Relaxed structures from a DFT study of As on In's site in InGaAs2 (P-4m2)

They can include metastable forms and reference structures, such as a clean host or a free molecule. Learned potentials proposed many of the starting structures, and made any amorphous part.

The perfect supercell (108 As, 54 Ga and 54 In atoms), relaxed in DD-r2SCAN:
216
Lattice="12.459 -12.459 0 12.459 12.459 0 0 0 17.7673" pbc="T T T"
In 8.306 -8.304 0
In 12.459 -8.304 0
In 4.153 -4.151 0
In 8.306 -4.151 0
In 12.459 -4.151 0
In 16.612 -4.151 0
In 0 0.002 0
In 4.153 0.002 0
In 8.306 0.002 0
In 12.459 0.002 0
In 16.612 0.002 0
In 20.765 0.002 0
In 4.153 4.155 0
In 8.306 4.155 0
In 12.459 4.155 0
In 16.612 4.155 0
In 8.306 8.308 0
In 12.459 8.308 0
As 12.459 -10.38 1.597
As 8.306 -6.227 1.597
As 12.459 -6.227 1.597
As 16.612 -6.227 1.597
As 4.153 -2.074 1.597
As 8.306 -2.074 1.597
As 12.459 -2.074 1.597
As 16.612 -2.074 1.597
As 20.765 -2.074 1.597
As 4.153 2.079 1.597
As 8.306 2.079 1.597
As 12.459 2.079 1.597
As 16.612 2.079 1.597
As 20.765 2.079 1.597
As 8.306 6.232 1.597
As 12.459 6.232 1.597
As 16.612 6.232 1.597
As 12.459 10.385 1.597
Ga 10.382 -6.232 2.961
Ga 14.535 -6.232 2.961
Ga 6.229 -2.079 2.961
Ga 10.382 -2.079 2.961
Ga 14.535 -2.079 2.961
Ga 18.688 -2.079 2.961
Ga 2.076 2.074 2.961
Ga 6.229 2.074 2.961
Ga 10.382 2.074 2.961
Ga 14.535 2.074 2.961
Ga 18.688 2.074 2.961
Ga 22.841 2.074 2.961
Ga 6.229 6.227 2.961
Ga 10.382 6.227 2.961
Ga 14.535 6.227 2.961
Ga 18.688 6.227 2.961
Ga 10.382 10.38 2.961
Ga 14.535 10.38 2.961
As 10.382 -8.308 4.326
As 14.535 -8.308 4.326
As 6.229 -4.155 4.326
As 10.382 -4.155 4.326
As 14.535 -4.155 4.326
As 18.688 -4.155 4.326
As 2.076 -0.002 4.326
As 6.229 -0.002 4.326
As 10.382 -0.002 4.326
As 14.535 -0.002 4.326
As 18.688 -0.002 4.326
As 22.841 -0.002 4.326
As 6.229 4.151 4.326
As 10.382 4.151 4.326
As 14.535 4.151 4.326
As 18.688 4.151 4.326
As 10.382 8.304 4.326
As 14.535 8.304 4.326
In 8.306 -8.304 5.922
In 12.459 -8.304 5.922
In 4.153 -4.151 5.922
In 8.306 -4.151 5.922
In 12.459 -4.151 5.922
In 16.612 -4.151 5.922
In 0 0.002 5.922
In 4.153 0.002 5.922
In 8.306 0.002 5.922
In 12.459 0.002 5.922
In 16.612 0.002 5.922
In 20.765 0.002 5.922
In 4.153 4.155 5.922
In 8.306 4.155 5.922
In 12.459 4.155 5.922
In 16.612 4.155 5.922
In 8.306 8.308 5.922
In 12.459 8.308 5.922
As 12.459 -10.38 7.519
As 8.306 -6.227 7.519
As 12.459 -6.227 7.519
As 16.612 -6.227 7.519
As 4.153 -2.074 7.519
As 8.306 -2.074 7.519
As 12.459 -2.074 7.519
As 16.612 -2.074 7.519
As 20.765 -2.074 7.519
As 4.153 2.079 7.519
As 8.306 2.079 7.519
As 12.459 2.079 7.519
As 16.612 2.079 7.519
As 20.765 2.079 7.519
As 8.306 6.232 7.519
As 12.459 6.232 7.519
As 16.612 6.232 7.519
As 12.459 10.385 7.519
Ga 10.382 -6.232 8.883
Ga 14.535 -6.232 8.883
Ga 6.229 -2.079 8.883
Ga 10.382 -2.079 8.883
Ga 14.535 -2.079 8.883
Ga 18.688 -2.079 8.883
Ga 2.076 2.074 8.883
Ga 6.229 2.074 8.883
Ga 10.382 2.074 8.883
Ga 14.535 2.074 8.883
Ga 18.688 2.074 8.883
Ga 22.841 2.074 8.883
Ga 6.229 6.227 8.883
Ga 10.382 6.227 8.883
Ga 14.535 6.227 8.883
Ga 18.688 6.227 8.883
Ga 10.382 10.38 8.883
Ga 14.535 10.38 8.883
As 10.382 -8.308 10.248
As 14.535 -8.308 10.248
As 6.229 -4.155 10.248
As 10.382 -4.155 10.248
As 14.535 -4.155 10.248
As 18.688 -4.155 10.248
As 2.076 -0.002 10.248
As 6.229 -0.002 10.248
As 10.382 -0.002 10.248
As 14.535 -0.002 10.248
As 18.688 -0.002 10.248
As 22.841 -0.002 10.248
As 6.229 4.151 10.248
As 10.382 4.151 10.248
As 14.535 4.151 10.248
As 18.688 4.151 10.248
As 10.382 8.304 10.248
As 14.535 8.304 10.248
In 8.306 -8.304 11.845
In 12.459 -8.304 11.845
In 4.153 -4.151 11.845
In 8.306 -4.151 11.845
In 12.459 -4.151 11.845
In 16.612 -4.151 11.845
In 0 0.002 11.845
In 4.153 0.002 11.845
In 8.306 0.002 11.845
In 12.459 0.002 11.845
In 16.612 0.002 11.845
In 20.765 0.002 11.845
In 4.153 4.155 11.845
In 8.306 4.155 11.845
In 12.459 4.155 11.845
In 16.612 4.155 11.845
In 8.306 8.308 11.845
In 12.459 8.308 11.845
As 12.459 -10.38 13.442
As 8.306 -6.227 13.442
As 12.459 -6.227 13.442
As 16.612 -6.227 13.442
As 4.153 -2.074 13.442
As 8.306 -2.074 13.442
As 12.459 -2.074 13.442
As 16.612 -2.074 13.442
As 20.765 -2.074 13.442
As 4.153 2.079 13.442
As 8.306 2.079 13.442
As 12.459 2.079 13.442
As 16.612 2.079 13.442
As 20.765 2.079 13.442
As 8.306 6.232 13.442
As 12.459 6.232 13.442
As 16.612 6.232 13.442
As 12.459 10.385 13.442
Ga 10.382 -6.232 14.806
Ga 14.535 -6.232 14.806
Ga 6.229 -2.079 14.806
Ga 10.382 -2.079 14.806
Ga 14.535 -2.079 14.806
Ga 18.688 -2.079 14.806
Ga 2.076 2.074 14.806
Ga 6.229 2.074 14.806
Ga 10.382 2.074 14.806
Ga 14.535 2.074 14.806
Ga 18.688 2.074 14.806
Ga 22.841 2.074 14.806
Ga 6.229 6.227 14.806
Ga 10.382 6.227 14.806
Ga 14.535 6.227 14.806
Ga 18.688 6.227 14.806
Ga 10.382 10.38 14.806
Ga 14.535 10.38 14.806
As 10.382 -8.308 16.171
As 14.535 -8.308 16.171
As 6.229 -4.155 16.171
As 10.382 -4.155 16.171
As 14.535 -4.155 16.171
As 18.688 -4.155 16.171
As 2.076 -0.002 16.171
As 6.229 -0.002 16.171
As 10.382 -0.002 16.171
As 14.535 -0.002 16.171
As 18.688 -0.002 16.171
As 22.841 -0.002 16.171
As 6.229 4.151 16.171
As 10.382 4.151 16.171
As 14.535 4.151 16.171
As 18.688 4.151 16.171
As 10.382 8.304 16.171
As 14.535 8.304 16.171

The perfect supercell (108 As, 54 Ga and 54 In atoms), relaxed in HISS:
216
Lattice="12.459 -12.459 0 12.459 12.459 0 0 0 17.7673" pbc="T T T"
In 8.306 -8.305 0
In 12.459 -8.305 0
In 4.153 -4.152 0
In 8.306 -4.152 0
In 12.459 -4.152 0
In 16.612 -4.152 0
In 0 0.001 0
In 4.153 0.001 0
In 8.306 0.001 0
In 12.459 0.001 0
In 16.612 0.001 0
In 20.765 0.001 0
In 4.153 4.154 0
In 8.306 4.154 0
In 12.459 4.154 0
In 16.612 4.154 0
In 8.306 8.307 0
In 12.459 8.307 0
As 12.459 -10.381 1.593
As 8.306 -6.228 1.593
As 12.459 -6.228 1.593
As 16.612 -6.228 1.593
As 4.153 -2.075 1.593
As 8.306 -2.075 1.593
As 12.459 -2.075 1.593
As 16.612 -2.075 1.593
As 20.765 -2.075 1.593
As 4.153 2.078 1.593
As 8.306 2.078 1.593
As 12.459 2.078 1.593
As 16.612 2.078 1.593
As 20.765 2.078 1.593
As 8.306 6.231 1.593
As 12.459 6.231 1.593
As 16.612 6.231 1.593
As 12.459 10.384 1.593
Ga 10.382 -10.384 2.961
Ga 6.229 -6.231 2.961
Ga 10.382 -6.231 2.961
Ga 14.535 -6.231 2.961
Ga 2.076 -2.078 2.961
Ga 6.229 -2.078 2.961
Ga 10.382 -2.078 2.961
Ga 14.535 -2.078 2.961
Ga 18.688 -2.078 2.961
Ga 2.076 2.075 2.961
Ga 6.229 2.075 2.961
Ga 10.382 2.075 2.961
Ga 14.535 2.075 2.961
Ga 18.688 2.075 2.961
Ga 6.229 6.228 2.961
Ga 10.382 6.228 2.961
Ga 14.535 6.228 2.961
Ga 10.382 10.381 2.961
As 10.382 -8.307 4.33
As 14.535 -8.307 4.33
As 6.229 -4.154 4.33
As 10.382 -4.154 4.33
As 14.535 -4.154 4.33
As 18.688 -4.154 4.33
As 2.076 -0.001 4.33
As 6.229 -0.001 4.33
As 10.382 -0.001 4.33
As 14.535 -0.001 4.33
As 18.688 -0.001 4.33
As 22.841 -0.001 4.33
As 6.229 4.152 4.33
As 10.382 4.152 4.33
As 14.535 4.152 4.33
As 18.688 4.152 4.33
As 10.382 8.305 4.33
As 14.535 8.305 4.33
In 8.306 -8.305 5.922
In 12.459 -8.305 5.922
In 4.153 -4.152 5.922
In 8.306 -4.152 5.922
In 12.459 -4.152 5.922
In 16.612 -4.152 5.922
In 0 0.001 5.922
In 4.153 0.001 5.922
In 8.306 0.001 5.922
In 12.459 0.001 5.922
In 16.612 0.001 5.922
In 20.765 0.001 5.922
In 4.153 4.154 5.922
In 8.306 4.154 5.922
In 12.459 4.154 5.922
In 16.612 4.154 5.922
In 8.306 8.307 5.922
In 12.459 8.307 5.922
As 12.459 -10.381 7.515
As 8.306 -6.228 7.515
As 12.459 -6.228 7.515
As 16.612 -6.228 7.515
As 4.153 -2.075 7.515
As 8.306 -2.075 7.515
As 12.459 -2.075 7.515
As 16.612 -2.075 7.515
As 20.765 -2.075 7.515
As 4.153 2.078 7.515
As 8.306 2.078 7.515
As 12.459 2.078 7.515
As 16.612 2.078 7.515
As 20.765 2.078 7.515
As 8.306 6.231 7.515
As 12.459 6.231 7.515
As 16.612 6.231 7.515
As 12.459 10.384 7.515
Ga 10.382 -10.384 8.884
Ga 6.229 -6.231 8.884
Ga 10.382 -6.231 8.884
Ga 14.535 -6.231 8.884
Ga 2.076 -2.078 8.884
Ga 6.229 -2.078 8.884
Ga 10.382 -2.078 8.884
Ga 14.535 -2.078 8.884
Ga 18.688 -2.078 8.884
Ga 2.076 2.075 8.884
Ga 6.229 2.075 8.884
Ga 10.382 2.075 8.884
Ga 14.535 2.075 8.884
Ga 18.688 2.075 8.884
Ga 6.229 6.228 8.884
Ga 10.382 6.228 8.884
Ga 14.535 6.228 8.884
Ga 10.382 10.381 8.884
As 10.382 -8.307 10.253
As 14.535 -8.307 10.253
As 6.229 -4.154 10.253
As 10.382 -4.154 10.253
As 14.535 -4.154 10.253
As 18.688 -4.154 10.253
As 2.076 -0.001 10.253
As 6.229 -0.001 10.253
As 10.382 -0.001 10.253
As 14.535 -0.001 10.253
As 18.688 -0.001 10.253
As 22.841 -0.001 10.253
As 6.229 4.152 10.253
As 10.382 4.152 10.253
As 14.535 4.152 10.253
As 18.688 4.152 10.253
As 10.382 8.305 10.253
As 14.535 8.305 10.253
In 8.306 -8.305 11.845
In 12.459 -8.305 11.845
In 4.153 -4.152 11.845
In 8.306 -4.152 11.845
In 12.459 -4.152 11.845
In 16.612 -4.152 11.845
In 0 0.001 11.845
In 4.153 0.001 11.845
In 8.306 0.001 11.845
In 12.459 0.001 11.845
In 16.612 0.001 11.845
In 20.765 0.001 11.845
In 4.153 4.154 11.845
In 8.306 4.154 11.845
In 12.459 4.154 11.845
In 16.612 4.154 11.845
In 8.306 8.307 11.845
In 12.459 8.307 11.845
As 12.459 -10.381 13.437
As 8.306 -6.228 13.437
As 12.459 -6.228 13.437
As 16.612 -6.228 13.437
As 4.153 -2.075 13.437
As 8.306 -2.075 13.437
As 12.459 -2.075 13.437
As 16.612 -2.075 13.437
As 20.765 -2.075 13.437
As 4.153 2.078 13.437
As 8.306 2.078 13.437
As 12.459 2.078 13.437
As 16.612 2.078 13.437
As 20.765 2.078 13.437
As 8.306 6.231 13.437
As 12.459 6.231 13.437
As 16.612 6.231 13.437
As 12.459 10.384 13.437
Ga 10.382 -10.384 14.806
Ga 6.229 -6.231 14.806
Ga 10.382 -6.231 14.806
Ga 14.535 -6.231 14.806
Ga 2.076 -2.078 14.806
Ga 6.229 -2.078 14.806
Ga 10.382 -2.078 14.806
Ga 14.535 -2.078 14.806
Ga 18.688 -2.078 14.806
Ga 2.076 2.075 14.806
Ga 6.229 2.075 14.806
Ga 10.382 2.075 14.806
Ga 14.535 2.075 14.806
Ga 18.688 2.075 14.806
Ga 6.229 6.228 14.806
Ga 10.382 6.228 14.806
Ga 14.535 6.228 14.806
Ga 10.382 10.381 14.806
As 10.382 -8.307 16.175
As 14.535 -8.307 16.175
As 6.229 -4.154 16.175
As 10.382 -4.154 16.175
As 14.535 -4.154 16.175
As 18.688 -4.154 16.175
As 2.076 -0.001 16.175
As 6.229 -0.001 16.175
As 10.382 -0.001 16.175
As 14.535 -0.001 16.175
As 18.688 -0.001 16.175
As 22.841 -0.001 16.175
As 6.229 4.152 16.175
As 10.382 4.152 16.175
As 14.535 4.152 16.175
As 18.688 4.152 16.175
As 10.382 8.305 16.175
As 14.535 8.305 16.175

The perfect supercell (108 As, 54 Ga and 54 In atoms), relaxed in r2SCAN:
216
Lattice="12.459 -12.459 0 12.459 12.459 0 0 0 17.7673" pbc="T T T"
In 12.459 -12.456 0
In 8.306 -8.303 0
In 12.459 -8.303 0
In 16.612 -8.303 0
In 4.153 -4.15 0
In 8.306 -4.15 0
In 12.459 -4.15 0
In 16.612 -4.15 0
In 20.765 -4.15 0
In 4.153 0.003 0
In 8.306 0.003 0
In 12.459 0.003 0
In 16.612 0.003 0
In 20.765 0.003 0
In 8.306 4.156 0
In 12.459 4.156 0
In 16.612 4.156 0
In 12.459 8.309 0
As 12.459 -10.38 1.599
As 8.306 -6.227 1.599
As 12.459 -6.227 1.599
As 16.612 -6.227 1.599
As 4.153 -2.074 1.599
As 8.306 -2.074 1.599
As 12.459 -2.074 1.599
As 16.612 -2.074 1.599
As 20.765 -2.074 1.599
As 4.153 2.079 1.599
As 8.306 2.079 1.599
As 12.459 2.079 1.599
As 16.612 2.079 1.599
As 20.765 2.079 1.599
As 8.306 6.232 1.599
As 12.459 6.232 1.599
As 16.612 6.232 1.599
As 12.459 10.385 1.599
Ga 10.382 -6.232 2.961
Ga 14.535 -6.232 2.961
Ga 6.229 -2.079 2.961
Ga 10.382 -2.079 2.961
Ga 14.535 -2.079 2.961
Ga 18.688 -2.079 2.961
Ga 2.076 2.074 2.961
Ga 6.229 2.074 2.961
Ga 10.382 2.074 2.961
Ga 14.535 2.074 2.961
Ga 18.688 2.074 2.961
Ga 22.841 2.074 2.961
Ga 6.229 6.227 2.961
Ga 10.382 6.227 2.961
Ga 14.535 6.227 2.961
Ga 18.688 6.227 2.961
Ga 10.382 10.38 2.961
Ga 14.535 10.38 2.961
As 10.382 -8.308 4.324
As 14.535 -8.308 4.324
As 6.229 -4.155 4.324
As 10.382 -4.155 4.324
As 14.535 -4.155 4.324
As 18.688 -4.155 4.324
As 2.076 -0.002 4.324
As 6.229 -0.002 4.324
As 10.382 -0.002 4.324
As 14.535 -0.002 4.324
As 18.688 -0.002 4.324
As 22.841 -0.002 4.324
As 6.229 4.151 4.324
As 10.382 4.151 4.324
As 14.535 4.151 4.324
As 18.688 4.151 4.324
As 10.382 8.304 4.324
As 14.535 8.304 4.324
In 12.459 -12.456 5.922
In 8.306 -8.303 5.922
In 12.459 -8.303 5.922
In 16.612 -8.303 5.922
In 4.153 -4.15 5.922
In 8.306 -4.15 5.922
In 12.459 -4.15 5.922
In 16.612 -4.15 5.922
In 20.765 -4.15 5.922
In 4.153 0.003 5.922
In 8.306 0.003 5.922
In 12.459 0.003 5.922
In 16.612 0.003 5.922
In 20.765 0.003 5.922
In 8.306 4.156 5.922
In 12.459 4.156 5.922
In 16.612 4.156 5.922
In 12.459 8.309 5.922
As 12.459 -10.38 7.521
As 8.306 -6.227 7.521
As 12.459 -6.227 7.521
As 16.612 -6.227 7.521
As 4.153 -2.074 7.521
As 8.306 -2.074 7.521
As 12.459 -2.074 7.521
As 16.612 -2.074 7.521
As 20.765 -2.074 7.521
As 4.153 2.079 7.521
As 8.306 2.079 7.521
As 12.459 2.079 7.521
As 16.612 2.079 7.521
As 20.765 2.079 7.521
As 8.306 6.232 7.521
As 12.459 6.232 7.521
As 16.612 6.232 7.521
As 12.459 10.385 7.521
Ga 10.382 -6.232 8.883
Ga 14.535 -6.232 8.883
Ga 6.229 -2.079 8.883
Ga 10.382 -2.079 8.883
Ga 14.535 -2.079 8.883
Ga 18.688 -2.079 8.883
Ga 2.076 2.074 8.883
Ga 6.229 2.074 8.883
Ga 10.382 2.074 8.883
Ga 14.535 2.074 8.883
Ga 18.688 2.074 8.883
Ga 22.841 2.074 8.883
Ga 6.229 6.227 8.883
Ga 10.382 6.227 8.883
Ga 14.535 6.227 8.883
Ga 18.688 6.227 8.883
Ga 10.382 10.38 8.883
Ga 14.535 10.38 8.883
As 10.382 -8.308 10.247
As 14.535 -8.308 10.247
As 6.229 -4.155 10.247
As 10.382 -4.155 10.247
As 14.535 -4.155 10.247
As 18.688 -4.155 10.247
As 2.076 -0.002 10.247
As 6.229 -0.002 10.247
As 10.382 -0.002 10.247
As 14.535 -0.002 10.247
As 18.688 -0.002 10.247
As 22.841 -0.002 10.247
As 6.229 4.151 10.247
As 10.382 4.151 10.247
As 14.535 4.151 10.247
As 18.688 4.151 10.247
As 10.382 8.304 10.247
As 14.535 8.304 10.247
In 12.459 -12.456 11.845
In 8.306 -8.303 11.845
In 12.459 -8.303 11.845
In 16.612 -8.303 11.845
In 4.153 -4.15 11.845
In 8.306 -4.15 11.845
In 12.459 -4.15 11.845
In 16.612 -4.15 11.845
In 20.765 -4.15 11.845
In 4.153 0.003 11.845
In 8.306 0.003 11.845
In 12.459 0.003 11.845
In 16.612 0.003 11.845
In 20.765 0.003 11.845
In 8.306 4.156 11.845
In 12.459 4.156 11.845
In 16.612 4.156 11.845
In 12.459 8.309 11.845
As 12.459 -10.38 13.444
As 8.306 -6.227 13.444
As 12.459 -6.227 13.444
As 16.612 -6.227 13.444
As 4.153 -2.074 13.444
As 8.306 -2.074 13.444
As 12.459 -2.074 13.444
As 16.612 -2.074 13.444
As 20.765 -2.074 13.444
As 4.153 2.079 13.444
As 8.306 2.079 13.444
As 12.459 2.079 13.444
As 16.612 2.079 13.444
As 20.765 2.079 13.444
As 8.306 6.232 13.444
As 12.459 6.232 13.444
As 16.612 6.232 13.444
As 12.459 10.385 13.444
Ga 10.382 -6.232 14.806
Ga 14.535 -6.232 14.806
Ga 6.229 -2.079 14.806
Ga 10.382 -2.079 14.806
Ga 14.535 -2.079 14.806
Ga 18.688 -2.079 14.806
Ga 2.076 2.074 14.806
Ga 6.229 2.074 14.806
Ga 10.382 2.074 14.806
Ga 14.535 2.074 14.806
Ga 18.688 2.074 14.806
Ga 22.841 2.074 14.806
Ga 6.229 6.227 14.806
Ga 10.382 6.227 14.806
Ga 14.535 6.227 14.806
Ga 18.688 6.227 14.806
Ga 10.382 10.38 14.806
Ga 14.535 10.38 14.806
As 10.382 -8.308 16.169
As 14.535 -8.308 16.169
As 6.229 -4.155 16.169
As 10.382 -4.155 16.169
As 14.535 -4.155 16.169
As 18.688 -4.155 16.169
As 2.076 -0.002 16.169
As 6.229 -0.002 16.169
As 10.382 -0.002 16.169
As 14.535 -0.002 16.169
As 18.688 -0.002 16.169
As 22.841 -0.002 16.169
As 6.229 4.151 16.169
As 10.382 4.151 16.169
As 14.535 4.151 16.169
As 18.688 4.151 16.169
As 10.382 8.304 16.169
As 14.535 8.304 16.169
